Relaxed point defects in CsDyS2 (P63/mmc)

Each is one defect in a periodic cell, named by the atoms that it adds and removes. Nearby atoms may have rearranged, and its site needn't be the most stable one. Unless it was free, the lattice is the bulk crystal's, which may come from another functional.

One S vacancy (Cs14Dy14S27, charge +2), loosely relaxed in r2SCAN+rVV10:
55
Lattice="8.1013 7.0159 0 -2.0253 10.5239 0 0 0 16.0058" pbc="T T T"
Dy 2.029 3.51 0.004
Dy 0.005 7.014 0
Dy 4.052 7.023 0.001
Dy -2.026 10.522 0.003
Dy 2.026 10.522 -0.001
Dy 6.074 10.526 0.003
S 0.008 4.671 1.461
S 4.053 4.687 1.467
S 2.027 8.185 1.469
S 6.083 8.194 1.462
S -0.005 11.69 1.459
S 4.048 11.688 1.47
S 6.087 15.198 1.467
Cs 6.11 5.877 3.932
Cs 6.088 12.822 3.933
Cs 1.985 12.875 3.933
Cs 0.003 2.341 3.968
Cs 1.997 5.856 3.966
Cs 4.059 9.325 3.968
Cs 0.024 9.378 3.968
S 4.157 4.754 6.496
S 3.938 11.744 6.506
S 6.096 15.072 6.496
S 0.011 4.589 6.645
S 2.03 8.187 6.584
S 6.155 8.233 6.644
S -0.082 11.74 6.646
Dy 2.261 3.651 7.837
Dy 5.85 10.655 7.837
Dy 6.079 17.267 7.834
Dy 0.056 6.948 8.035
Dy 4.089 7.095 8.035
Dy 1.934 10.517 8.038
Dy 4.053 14.04 8.059
S 2.061 5.796 9.472
S 6.135 5.881 9.466
S -0.068 9.351 9.473
S 4.078 9.413 9.461
S 6.07 12.799 9.458
S 1.975 12.902 9.463
Cs 2.027 8.186 12.035
Cs 0.007 4.676 12.091
Cs 4.075 4.687 12.051
Cs 6.075 8.191 12.093
Cs -0.004 11.691 12.092
Cs 4.034 11.71 12.052
Cs 6.07 15.177 12.052
S -0.001 2.34 14.519
S 2.026 5.846 14.532
S 6.077 5.853 14.537
S -0.002 9.356 14.532
S 4.052 9.356 14.529
S 2.018 12.863 14.536
S 6.08 12.858 14.536
Dy 4.052 14.031 16.004

One S vacancy (Cs14Dy14S27, charge +1, atomic moments summing to 0.4 μB), loosely relaxed in r2SCAN+rVV10:
55
Lattice="8.1013 7.0159 0 -2.0253 10.5239 0 0 0 16.0058" pbc="T T T"
Dy 2.029 3.507 -0.001
Dy -2.024 10.523 0
Dy 6.077 10.525 -0.001
S 0.007 4.675 1.459
S 4.053 4.68 1.464
S 2.03 8.186 1.464
S 6.081 8.189 1.46
S -0.002 11.693 1.461
S 4.051 11.692 1.461
S 6.082 15.2 1.464
Cs 0.003 2.339 3.979
Cs 2.013 5.851 3.974
Cs 6.086 5.861 3.963
Cs 4.058 9.34 3.974
Cs 0.013 9.366 3.974
Cs 6.087 12.849 3.963
Cs 2.015 12.861 3.962
S 4.071 4.694 6.541
S 4.032 11.698 6.536
S 6.087 15.186 6.545
S 0.001 4.635 6.577
S 2.025 8.189 6.558
S 6.109 8.208 6.582
S -0.026 11.711 6.578
Dy 2.115 3.566 7.929
Dy 5.985 10.58 7.935
Dy 6.077 17.443 7.933
Dy 0.031 6.974 8.02
Dy 4.068 7.06 8.018
Dy 1.986 10.523 8.025
Dy 4.052 14.027 8.034
S 2.044 5.819 9.474
S 6.104 5.861 9.465
S -0.033 9.353 9.466
S 4.068 9.381 9.473
S 6.074 12.833 9.469
S 1.994 12.887 9.47
Cs 0.003 4.654 12.034
Cs 4.064 4.688 12.035
Cs 2.026 8.185 12.024
Cs 6.1 8.202 12.034
Cs -0.025 11.707 12.033
Cs 4.039 11.703 12.034
Cs 6.075 15.186 12.033
S 0 2.339 14.532
S 2.022 5.845 14.535
S 6.077 5.854 14.535
S -0.003 9.359 14.531
S 4.052 9.356 14.534
S 2.022 12.862 14.535
S 6.081 12.861 14.538
Dy 0.004 7.019 16.003
Dy 4.052 7.018 16.003
Dy 2.023 10.523 16.003
Dy 4.052 14.034 16

One Dy vacancy (Cs14Dy13S28, charge -3), relaxed in r2SCAN+rVV10:
55
Lattice="8.1013 7.0159 0 -2.0253 10.5239 0 0 0 16.0058" pbc="T T T"
Dy 1.952 10.526 0.005
Dy 6.111 10.459 0.003
Dy 4.088 14.094 0.006
S 4.055 11.692 1.422
S 0.026 4.656 1.485
S 4.06 4.714 1.484
S 1.993 8.171 1.487
S 5.889 8.3 1.575
S 0.203 11.802 1.581
S 6.067 14.984 1.573
Cs 0.016 2.269 3.848
Cs 2.029 5.843 3.929
Cs 6.126 5.896 3.853
Cs -0.066 9.376 3.852
Cs 3.925 9.424 3.949
Cs 6.082 12.721 3.948
Cs 2.153 12.94 3.95
S 0.011 4.661 6.533
S 4.063 4.692 6.536
S 2.009 8.185 6.536
S 6.079 8.2 6.53
S 0.013 11.685 6.529
S 6.066 15.197 6.531
S 4.055 11.693 6.58
Dy -0.001 0 8.001
Dy 2.029 3.497 7.988
Dy -0.012 7.016 7.989
Dy 4.058 7.025 7.989
Dy 2.02 10.516 8.012
Dy 6.088 10.523 8.013
Dy 4.046 14.043 8.014
S 2.023 5.848 9.421
S 0.011 2.343 9.472
S 6.063 5.854 9.474
S -0.003 9.342 9.47
S 4.067 9.355 9.467
S 2.013 12.848 9.466
S 6.065 12.879 9.468
Cs 3.922 4.601 12.052
Cs -0.005 4.82 12.054
Cs 2.152 8.116 12.054
Cs 6.141 8.165 12.15
Cs -0.05 11.643 12.148
Cs 4.048 11.696 12.074
Cs 6.061 15.271 12.153
S 0.012 2.553 14.426
S 5.874 5.739 14.42
S 0.185 9.24 14.427
S 4.085 9.369 14.517
S 2.013 12.826 14.519
S 6.049 12.887 14.521
S 2.023 5.848 14.577
Dy 1.986 3.449 15.997
Dy 4.124 7.013 15.996
Dy -0.03 7.081 15.998

One Dy vacancy (Cs14Dy13S28, charge -2, atomic moments summing to 0.6 μB), relaxed in r2SCAN+rVV10:
55
Lattice="8.1013 7.0159 0 -2.0253 10.5239 0 0 0 16.0058" pbc="T T T"
Dy 2.013 3.461 0.013
Dy 4.112 7.033 0.024
Dy 6.088 10.471 0.036
S 4.04 11.718 1.435
S 0.024 4.67 1.483
S 4.065 4.707 1.485
S 1.993 8.171 1.473
S 6.063 14.989 1.54
S 5.911 8.289 1.566
S 0.189 11.78 1.561
Cs 0.012 2.276 3.879
Cs 6.121 5.893 3.886
Cs -0.052 9.364 3.89
Cs 2.032 5.846 3.955
Cs 3.94 9.418 3.971
Cs 6.082 12.745 3.987
Cs 2.129 12.931 3.984
S 0.01 4.66 6.531
S 4.063 4.692 6.536
S 2.01 8.187 6.535
S 6.08 8.199 6.53
S 0.011 11.683 6.529
S 6.066 15.198 6.532
S 4.054 11.693 6.575
Dy 0 0.002 8.001
Dy 2.029 3.499 7.987
Dy -0.009 7.014 7.989
Dy 4.056 7.025 7.989
Dy 2.02 10.516 8.013
Dy 6.088 10.524 8.013
Dy 4.045 14.04 8.015
S 2.024 5.846 9.428
S 0.012 2.343 9.473
S 6.065 5.857 9.472
S -0.005 9.341 9.469
S 4.066 9.355 9.467
S 2.011 12.849 9.467
S 6.066 12.88 9.469
Cs 3.947 4.609 12.018
Cs -0.006 4.795 12.015
Cs 2.137 8.122 12.031
Cs 4.044 11.694 12.047
Cs 6.128 8.176 12.112
Cs -0.045 11.648 12.116
Cs 6.065 15.263 12.123
S 5.887 5.76 14.441
S 0.165 9.252 14.436
S 0.012 2.551 14.462
S 4.083 9.369 14.529
S 2.011 12.833 14.517
S 6.053 12.87 14.519
S 2.036 5.823 14.568
Dy -0.012 7.07 15.966
Dy 1.964 10.507 15.978
Dy 4.064 14.079 15.989

One interstitial S atom (Cs14Dy14S29, charge -2), relaxed in r2SCAN+rVV10:
57
Lattice="8.1013 7.0159 0 -2.0253 10.5239 0 0 0 16.0058" pbc="T T T"
Dy 8.097 7.017 0.507
S 0.016 4.709 1.345
S 4.01 4.679 1.34
S 2.039 8.154 1.347
S 5.804 8.33 1.343
S 4.048 11.691 1.424
S 0.259 11.846 1.352
S 6.072 14.899 1.351
S 8.091 7.016 3.121
Cs 2.028 5.862 3.921
Cs -0.021 2.772 4.038
Cs 5.726 5.584 4.033
Cs 0.4 9.2 4.042
Cs 4.125 9.319 3.965
Cs 1.975 12.826 3.956
Cs 6.075 12.928 3.958
S 4.055 11.693 6.546
S 6.05 8.196 6.57
S 0.03 11.717 6.57
S 6.087 15.169 6.568
S 3.996 4.649 6.656
S 0.009 4.741 6.656
S 2.083 8.152 6.659
Dy 0.002 0.001 7.932
Dy 2.025 10.538 8.03
Dy 6.071 10.521 8.028
Dy 4.061 14.031 8.027
Dy 2.01 3.497 8.072
Dy -0.001 7.039 8.069
Dy 4.074 7.007 8.07
S -0.027 2.307 9.476
S 2.024 5.849 9.549
S 6.118 5.841 9.478
S -0.016 9.395 9.476
S 4.055 9.361 9.509
S 2.028 12.858 9.514
S 6.067 12.866 9.511
Cs -0.016 4.599 12.012
Cs 4.119 4.707 12.013
Cs 1.96 8.234 12.012
Cs 6.114 8.152 12.049
Cs 4.048 11.695 11.973
Cs -0.053 11.675 12.051
Cs 6.082 15.251 12.052
S 2.014 5.846 14.389
S 4.031 9.377 14.381
S 6.059 12.84 14.39
S 2.043 12.862 14.389
S -0.02 2.266 14.582
S 6.132 5.87 14.576
S -0.06 9.4 14.577
Dy 2.024 3.499 15.891
Dy -0.014 7.019 15.896
Dy 4.048 7.026 15.886
Dy 2.03 10.532 15.92
Dy 6.056 10.524 15.916
Dy 4.05 14.019 15.917

One interstitial S atom (Cs14Dy14S29, charge -1, atomic moments summing to 0.6 μB), loosely relaxed in r2SCAN+rVV10:
57
Lattice="8.1013 7.0159 0 -2.0253 10.5239 0 0 0 16.0058" pbc="T T T"
Dy 8.042 7.041 0.265
S 5.735 8.358 1.182
S 0.007 4.683 1.376
S 4.016 4.681 1.409
S 2.006 8.184 1.402
S 0.178 11.743 1.41
S 4.08 11.701 1.414
S 6.092 15.017 1.436
S 7.348 7.512 2.799
Cs 2.104 6.002 3.963
Cs 4.273 9.242 3.961
Cs -0.055 9.383 3.951
Cs 2.101 12.669 3.978
Cs 6.178 12.745 3.972
Cs 5.96 5.234 4.138
Cs 0.563 2.807 4.151
S 3.986 4.627 6.619
S 2.05 8.196 6.567
S 6.116 8.165 6.572
S 0.043 11.681 6.61
S 4.085 11.678 6.554
S 6.112 15.155 6.594
S 0.022 4.737 6.666
Dy 4.075 7.01 8.014
Dy -2.012 10.508 8.001
Dy 2.049 10.517 8.03
Dy 6.094 10.503 8.027
Dy 4.062 14.006 8.044
Dy 2.029 3.495 8.095
Dy 0.025 7.039 8.068
S -0.007 2.307 9.505
S 6.088 5.831 9.475
S 2.047 5.854 9.53
S 4.064 9.338 9.495
S 0.016 9.374 9.502
S 2.04 12.849 9.518
S 6.077 12.863 9.509
Cs -0.027 4.63 11.997
Cs 4.09 4.683 12.011
Cs 6.097 8.15 12.032
Cs 1.972 8.205 12.012
Cs 4.048 11.7 11.983
Cs 6.078 15.259 12.028
Cs -0.015 11.676 12.051
S 1.966 5.807 14.435
S 4.015 9.372 14.404
S 6.056 12.912 14.43
S 2.04 12.871 14.469
S 0.001 2.294 14.556
S 6.088 5.851 14.558
S -0.052 9.39 14.572
Dy -0.016 7.039 15.949
Dy 3.961 6.975 15.861
Dy 2.036 10.519 15.944
Dy 6.069 10.602 15.864
Dy 2.025 3.477 15.958
Dy 4.044 14.037 15.97

One interstitial Dy atom (Cs14Dy15S28, charge +3), relaxed in r2SCAN+rVV10:
57
Lattice="8.1013 7.0159 0 -2.0253 10.5239 0 0 0 16.0058" pbc="T T T"
S -0.026 4.675 1.417
S 2.036 8.159 1.416
S 6.078 8.182 1.395
S 6.098 15.218 1.416
S 4.034 4.825 1.483
S -0.12 11.61 1.485
S 4.178 11.642 1.462
Dy 2.017 12.868 1.565
Cs -0.046 2.352 4.079
Cs 1.996 5.869 4.09
Cs 6.11 5.878 4.076
Cs -0.006 9.319 4.089
Cs 4.061 9.312 4.074
Cs 6.105 12.874 4.091
Cs 2.024 12.862 4.631
S 0.012 4.671 6.544
S 2.026 8.198 6.543
S 6.076 8.185 6.548
S 6.065 15.193 6.543
S 4.054 4.714 6.58
S -0.033 11.676 6.58
S 4.083 11.672 6.58
Dy 2.008 3.521 8.045
Dy -0.002 7.016 7.992
Dy 4.046 7.044 8.015
Dy 8.077 6.999 8.015
Dy 2.02 10.503 8.044
Dy 6.101 10.512 8.016
Dy 4.069 14.039 8.044
S 0.009 2.325 9.474
S 6.055 5.843 9.472
S 2.024 5.854 9.458
S -0.011 9.354 9.458
S 4.052 9.373 9.472
S 2.022 12.862 9.465
S 6.077 12.858 9.46
Cs 4.037 4.646 11.908
Cs -0.008 4.688 11.859
Cs 2.017 8.174 11.86
Cs 6.072 8.183 11.866
Cs 0.032 11.695 11.91
Cs 4.029 11.72 11.911
Cs 6.087 15.203 11.86
S -0.028 2.307 14.435
S 6.061 5.877 14.445
S 4.087 9.347 14.444
S 2.029 5.923 14.455
S -0.066 9.316 14.46
S 6.143 12.825 14.455
S 2.018 12.866 14.892
Dy 1.744 3.702 15.747
Dy 2.001 10.187 15.757
Dy 4.36 14.168 15.756
Dy 8.037 7.008 15.927
Dy 4.08 7.074 15.928
Dy 6.119 10.465 15.934
Dy 0 7.014 15.986

One interstitial Dy atom (Cs14Dy15S28, charge +2, atomic moments summing to 0.8 μB), relaxed in r2SCAN+rVV10:
57
Lattice="8.1013 7.0159 0 -2.0253 10.5239 0 0 0 16.0058" pbc="T T T"
S -0.001 4.681 1.411
S 4.075 4.788 1.4
S 2.02 8.144 1.443
S 6.075 8.184 1.394
S 6.085 15.226 1.424
S -0.157 11.595 1.469
S 4.24 11.608 1.482
Dy 2.043 12.776 1.607
Cs -0.051 2.349 4.036
Cs 2.028 5.845 4.034
Cs 6.095 5.868 4.029
Cs 4.062 9.302 4.04
Cs -0.009 9.32 4.051
Cs 6.124 12.878 4.056
Cs 2.022 12.867 4.626
S 0.017 4.671 6.538
S 2.025 8.194 6.538
S 6.076 8.182 6.547
S 6.063 15.196 6.542
S 4.053 4.718 6.589
S -0.037 11.676 6.586
S 4.087 11.672 6.582
Dy -0.002 7.016 7.99
Dy 4.044 7.046 8.02
Dy 8.075 6.999 8.019
Dy 2.02 10.501 8.046
Dy 6.104 10.512 8.015
Dy 4.069 14.04 8.048
Dy 2.006 3.524 8.051
S 0.009 2.329 9.479
S 6.053 5.846 9.479
S 2.02 5.858 9.466
S -0.012 9.351 9.462
S 4.054 9.375 9.475
S 2.021 12.862 9.469
S 6.077 12.858 9.461
Cs 4.029 4.649 11.945
Cs -0.02 4.7 11.895
Cs 2.02 8.186 11.904
Cs 6.079 8.198 11.898
Cs 6.08 15.199 11.896
Cs 0.037 11.692 11.951
Cs 4.018 11.725 11.958
S -0.002 2.323 14.431
S 2.01 5.93 14.448
S 6.061 5.906 14.416
S -0.083 9.311 14.442
S 4.1 9.344 14.431
S 6.109 12.839 14.469
S 2.026 12.856 14.858
Dy 1.798 3.695 15.76
Dy 1.993 10.231 15.79
Dy 4.279 14.206 15.775
Dy 8.05 7.005 15.918
Dy 4.064 7.081 15.928
Dy 6.113 10.474 15.924
Dy -0.013 7.03 15.974

S in place of one Cs atom (Cs13Dy14S29, charge +1), loosely relaxed in r2SCAN+rVV10:
56
Lattice="8.1013 7.0159 0 -2.0253 10.5239 0 0 0 16.0058" pbc="T T T"
Dy 4.028 14.061 0
Dy -1.906 10.482 0.063
Dy 6.11 10.635 0.07
S 0.058 4.706 1.408
S 4.02 4.687 1.433
S 2.017 8.169 1.44
S 0.073 11.692 1.418
S 4.039 11.737 1.463
S 6.097 15.156 1.456
S 6.437 8.381 2.151
Cs 6.063 5.581 3.995
Cs 1.954 5.781 3.997
S 7.397 8.978 3.983
Cs 3.824 9.442 3.996
Cs -0.129 9.496 3.992
Cs 6.182 12.659 3.996
Cs 1.864 12.896 3.998
S 6.448 8.386 5.815
S 4.045 11.729 6.524
S 6.095 15.162 6.538
S 0.058 4.703 6.582
S 4.015 4.689 6.57
S 2.013 8.166 6.565
S 0.073 11.682 6.567
Dy -1.908 10.488 7.93
Dy 6.111 10.637 7.924
Dy 2.006 3.44 8
Dy -0.026 7.006 8
Dy 2.07 10.534 8.004
Dy 4.027 14.051 7.989
Dy 3.868 6.916 8.076
S 6.084 5.943 9.329
S 4.153 9.305 9.345
S -0.076 2.287 9.367
S 2.004 5.82 9.54
S -0.002 9.368 9.467
S 6.051 12.849 9.469
S 2.047 12.867 9.507
Cs -0.047 4.599 11.999
Cs 4.144 4.692 12.001
Cs 2.062 8.248 11.997
Cs 6.088 8.167 11.996
Cs 4.061 11.599 12
Cs -0.049 11.741 11.997
Cs 6.028 15.224 11.996
S 2.001 5.826 14.45
S -0.002 9.368 14.521
S 2.049 12.861 14.496
S 6.059 12.857 14.534
S -0.069 2.288 14.633
S 6.084 5.953 14.661
S 4.153 9.302 14.653
Dy 3.863 6.912 15.927
Dy 2.014 3.455 15.997
Dy -0.015 7.014 16.001
Dy 2.066 10.527 15.996

S in place of one Cs atom (Cs13Dy14S29, charge +3), relaxed in r2SCAN+rVV10:
56
Lattice="8.1013 7.0159 0 -2.0253 10.5239 0 0 0 16.0058" pbc="T T T"
Dy -1.886 10.472 0.031
Dy 2.068 10.532 0.001
Dy 4.011 14.075 0.007
S 0.021 4.692 1.408
S 4 4.696 1.425
S 2.022 8.142 1.428
S 0.06 11.674 1.447
S 4.057 11.724 1.463
S 6.079 15.182 1.467
S 6.59 8.499 2.257
Cs 6.009 5.565 3.998
Cs 1.939 5.759 4
S 7.702 8.617 3.964
Cs -0.053 9.368 4.001
Cs 3.802 9.439 3.996
Cs 6.156 12.679 4.002
Cs 1.873 12.888 3.999
S 6.612 8.519 5.678
S 0.067 11.675 6.544
S 4.054 11.72 6.529
S 6.078 15.184 6.533
S 0.02 4.691 6.584
S 4.002 4.696 6.576
S 2.022 8.145 6.567
Dy 1.998 3.437 7.995
Dy -0.023 7.022 8.001
Dy -1.875 10.474 7.964
Dy 2.069 10.533 7.994
Dy 6.083 10.728 8.028
Dy 4.012 14.07 7.987
Dy 3.829 6.896 8.12
S -0.099 2.287 9.347
S 6.077 5.958 9.314
S 4.148 9.308 9.337
S 1.958 5.802 9.548
S 0.01 9.368 9.472
S 2.033 12.865 9.478
S 6.041 12.909 9.499
Cs -0.07 4.599 12
Cs 4.124 4.684 11.996
Cs 2.045 8.241 11.998
Cs 6.067 8.173 11.997
Cs 4.019 11.611 11.998
Cs -0.064 11.759 11.997
Cs 6.013 15.268 12.001
S 1.964 5.806 14.452
S 0.011 9.373 14.527
S 2.035 12.864 14.518
S 6.036 12.904 14.506
S -0.092 2.287 14.647
S 6.074 5.959 14.675
S 4.147 9.304 14.662
Dy 3.836 6.894 15.886
Dy 2.002 3.441 16.003
Dy -0.026 7.024 15.998
Dy 6.087 10.716 15.975

S in place of one Cs atom (Cs13Dy14S29, charge -1), relaxed in r2SCAN+rVV10:
56
Lattice="8.1013 7.0159 0 -2.0253 10.5239 0 0 0 16.0058" pbc="T T T"
S 0.011 4.66 1.369
S 4.034 4.668 1.403
S 1.994 8.174 1.418
S 6.056 8.162 1.37
S -0.001 11.701 1.375
S 4.034 11.688 1.427
S 6.078 15.164 1.43
Cs 6.049 5.781 3.937
Cs 3.982 9.321 3.941
Cs 1.94 5.756 3.964
Cs -0.167 9.571 3.989
Cs 6.192 12.606 3.987
Cs 1.903 12.864 3.968
S 7.081 8.759 4.744
S 4.067 4.686 6.541
S 2.037 8.206 6.536
S 4.095 11.718 6.544
S 6.12 15.207 6.544
S 0.066 4.726 6.633
S 6.187 8.244 6.555
S 0.098 11.712 6.635
Dy 2.055 3.51 8.015
Dy 0.039 7.042 8.003
Dy 4.012 6.998 7.988
Dy -1.905 10.521 8.012
Dy 2.098 10.547 8.014
Dy 6.142 10.624 8.018
Dy 4.079 14.066 7.983
S 6.102 5.905 9.415
S 4.135 9.338 9.436
S 0.033 2.351 9.482
S 2.08 5.884 9.492
S 0.059 9.369 9.504
S 2.089 12.892 9.49
S 6.094 12.913 9.489
Cs 0.007 4.69 12
Cs 4.092 4.687 11.995
Cs 2.061 8.203 12.004
Cs 6.098 8.176 11.989
Cs 0.026 11.716 12.003
Cs 4.078 11.675 11.993
Cs 6.069 15.224 11.998
S -0.01 2.327 14.481
S 2.031 5.847 14.469
S 6.072 5.829 14.495
S -0.011 9.345 14.482
S 4.038 9.357 14.486
S 2.04 12.861 14.48
S 6.059 12.851 14.488
Dy 2.015 3.498 15.957
Dy -0.007 6.996 15.965
Dy 4.051 7.024 15.972
Dy 8.087 7.015 15.995
Dy 2.005 10.523 15.969
Dy 6.076 10.495 15.992
Dy 4.052 14.02 15.976

S in place of one Cs atom (Cs13Dy14S29, charge -3), relaxed in r2SCAN+rVV10:
56
Lattice="8.1013 7.0159 0 -2.0253 10.5239 0 0 0 16.0058" pbc="T T T"
Dy 4.052 14.028 -0.001
S -0.002 4.726 1.232
S 6.058 8.155 1.235
S 0.027 11.662 1.231
S 4.055 4.69 1.428
S 2.027 8.186 1.445
S 4.039 11.682 1.427
S 6.095 15.196 1.417
S 0.026 2.432 3.995
Cs 1.81 5.575 3.994
Cs 6.266 6.139 3.994
Cs 4.44 9.33 3.995
Cs -0.138 9.656 3.995
Cs 6.255 12.56 3.994
Cs 1.617 12.859 3.994
S 2.032 8.185 6.54
S 4.056 4.696 6.558
S 4.041 11.686 6.562
S 6.096 15.194 6.572
S -0.002 4.727 6.762
S 6.06 8.154 6.752
S 0.029 11.663 6.759
Dy 2.018 3.508 8.032
Dy 0.015 7.041 8.047
Dy 4.032 7.017 8.04
Dy 2.044 10.506 8.04
Dy 6.083 10.519 8.038
Dy 4.05 14.032 7.99
Dy -2.021 10.524 8.059
S 6.062 5.805 9.522
S 2.06 12.872 9.511
S 6.046 12.887 9.516
S 0 2.343 9.565
S 2.035 5.85 9.555
S 0.009 9.347 9.568
S 4.043 9.354 9.554
Cs -0.028 4.714 11.998
Cs 4.048 4.661 11.998
Cs 6.061 8.141 11.998
Cs 2.039 8.176 11.999
Cs 0.045 11.71 12
Cs 4.052 11.696 11.998
Cs 6.063 15.203 11.998
S -0.003 2.341 14.428
S 2.034 5.85 14.441
S 0.007 9.342 14.43
S 4.044 9.354 14.447
S 6.062 5.803 14.476
S 2.058 12.875 14.486
S 6.043 12.886 14.474
Dy 0.01 7.034 15.949
Dy -2.021 10.525 15.936
Dy 2.013 3.507 15.963
Dy 4.03 7.013 15.957
Dy 2.041 10.508 15.955
Dy 6.086 10.521 15.958

S in place of one Cs atom (Cs13Dy14S29, charge +2, atomic moments summing to 0.6 μB), loosely relaxed in r2SCAN+rVV10:
56
Lattice="8.1013 7.0159 0 -2.0253 10.5239 0 0 0 16.0058" pbc="T T T"
Dy 1.997 3.449 0.001
Dy -0.019 7.023 0.004
Dy -1.875 10.469 0.012
Dy 4.008 14.071 0.004
S 0.022 4.701 1.408
S 4.007 4.701 1.426
S 2.028 8.159 1.43
S 0.056 11.678 1.441
S 4.057 11.728 1.467
S 6.081 15.186 1.456
S 6.526 8.417 2.252
Cs 6.023 5.511 3.994
Cs 1.943 5.77 3.996
S 7.629 8.673 3.964
Cs -0.057 9.381 3.995
Cs 3.791 9.453 3.994
Cs 6.165 12.686 3.996
Cs 1.864 12.886 3.996
S 6.55 8.432 5.685
S 4.061 11.727 6.526
S 6.081 15.192 6.537
S 0.021 4.701 6.583
S 4.005 4.703 6.573
S 2.028 8.158 6.569
S 0.059 11.675 6.551
Dy 1.993 3.443 7.991
Dy -0.022 7.021 7.99
Dy -1.87 10.47 7.983
Dy 2.077 10.539 7.995
Dy 6.096 10.725 8.019
Dy 4.01 14.072 7.989
Dy 3.832 6.9 8.121
S 6.076 5.953 9.327
S 4.151 9.31 9.345
S -0.086 2.293 9.359
S 0.021 9.366 9.482
S 2.034 12.87 9.485
S 6.045 12.904 9.499
S 1.963 5.812 9.553
Cs -0.065 4.6 12.001
Cs 4.131 4.683 12.001
Cs 2.06 8.244 12.001
Cs 6.08 8.175 12
Cs 4.03 11.616 12.002
Cs -0.055 11.76 12
Cs 6.023 15.261 12.002
S 1.963 5.812 14.443
S 0.019 9.367 14.514
S 2.033 12.866 14.514
S 6.047 12.903 14.505
S -0.081 2.294 14.638
S 6.072 5.954 14.669
S 4.149 9.307 14.655
Dy 3.829 6.897 15.883
Dy 2.072 10.535 16.004
Dy 6.096 10.716 15.985

S in place of one Cs atom (Cs13Dy14S29, charge -2, atomic moments summing to 0.6 μB), relaxed in r2SCAN+rVV10:
56
Lattice="8.1013 7.0159 0 -2.0253 10.5239 0 0 0 16.0058" pbc="T T T"
Dy 4.05 14.03 0.004
S 0.002 4.697 1.291
S 6.062 8.171 1.296
S 0.021 11.678 1.292
S 4.054 4.691 1.438
S 4.04 11.683 1.437
S 6.093 15.193 1.434
S 2.03 8.185 1.457
S 0.014 2.408 3.995
Cs 1.866 5.657 3.994
Cs 6.218 6.073 3.995
Cs 4.318 9.326 3.995
Cs -0.095 9.592 3.994
Cs 6.209 12.641 3.995
Cs 1.753 12.865 3.995
S 2.03 8.185 6.537
S 4.053 4.69 6.554
S 4.041 11.683 6.553
S 6.094 15.195 6.556
S 0.003 4.697 6.698
S 6.065 8.172 6.693
S 0.02 11.678 6.697
Dy 0.002 0.002 8.038
Dy 2.024 3.506 8.033
Dy 0.009 7.023 8.027
Dy 4.045 7.017 8.026
Dy 2.031 10.516 8.028
Dy 6.08 10.524 8.035
Dy 4.052 14.031 7.985
S -0.002 2.338 9.538
S 6.068 5.813 9.504
S 2.033 5.854 9.527
S 0.004 9.342 9.531
S 4.041 9.354 9.527
S 2.055 12.872 9.503
S 6.053 12.884 9.503
Cs -0.02 4.696 11.998
Cs 4.051 4.667 11.998
Cs 2.029 8.183 11.998
Cs 6.069 8.153 11.998
Cs 0.029 11.7 11.997
Cs 4.056 11.694 11.998
Cs 6.066 15.202 11.998
S -0.001 2.338 14.459
S 6.067 5.814 14.492
S 2.032 5.853 14.465
S 0.002 9.343 14.464
S 4.041 9.354 14.467
S 2.053 12.869 14.492
S 6.053 12.885 14.493
Dy 0.001 0.001 15.959
Dy 2.025 3.508 15.963
Dy 0.011 7.023 15.969
Dy 4.041 7.017 15.969
Dy 2.031 10.513 15.968
Dy 6.079 10.524 15.962

S in place of one Dy atom (Cs14Dy13S29, charge +1), loosely relaxed in r2SCAN+rVV10:
56
Lattice="8.1013 7.0159 0 -2.0253 10.5239 0 0 0 16.0058" pbc="T T T"
Dy 2.037 3.466 0.017
Dy 4.036 7.055 0.047
Dy 6.057 10.45 0.01
Dy 2.009 10.574 0.048
Dy 4.07 13.995 0.005
S 6.087 15.366 1.322
S -0.023 4.676 1.438
S 4.061 4.661 1.424
S 6.102 8.128 1.42
S 2.003 8.196 1.434
S -0.049 11.659 1.41
S 4.063 11.707 1.472
Cs -0.013 2.316 3.981
Cs 2.026 5.837 4.007
Cs 6.08 5.839 3.992
Cs 4.059 9.337 4.007
Cs -0.015 9.362 3.996
Cs 1.994 12.853 4.008
Cs 6.078 12.91 4.007
S -0.012 4.666 6.523
S 4.049 4.669 6.525
S 2.018 8.179 6.524
S 6.068 8.172 6.528
S -0.007 11.685 6.531
S 4.047 11.687 6.514
S 6.07 15.192 6.531
Dy 2.021 3.503 7.989
Dy -0.005 7.005 7.99
Dy 4.038 7.007 7.99
Dy 8.092 7.008 7.987
Dy 2.021 10.519 7.989
Dy 6.061 10.512 7.989
Dy 4.043 14.019 7.991
S -0.011 2.329 9.458
S 2.014 5.838 9.489
S 6.067 5.838 9.463
S -0.011 9.35 9.462
S 4.03 9.338 9.472
S 6.075 12.847 9.466
S 2.015 12.863 9.472
Cs 6.07 15.177 11.943
Cs -0.005 4.596 11.993
Cs 4.096 4.708 11.972
Cs 1.956 8.209 11.976
Cs 6.061 8.182 11.968
Cs -0.004 11.697 11.965
Cs 4.043 11.677 11.975
S 2.021 5.841 14.522
S 3.981 9.344 14.534
S 6.087 12.818 14.532
S 2.051 12.896 14.525
S -0.01 2.063 14.661
S 6.377 5.995 14.692
S -0.304 9.512 14.687
S 6.071 17.417 15.878
Dy -0.009 6.959 16.003
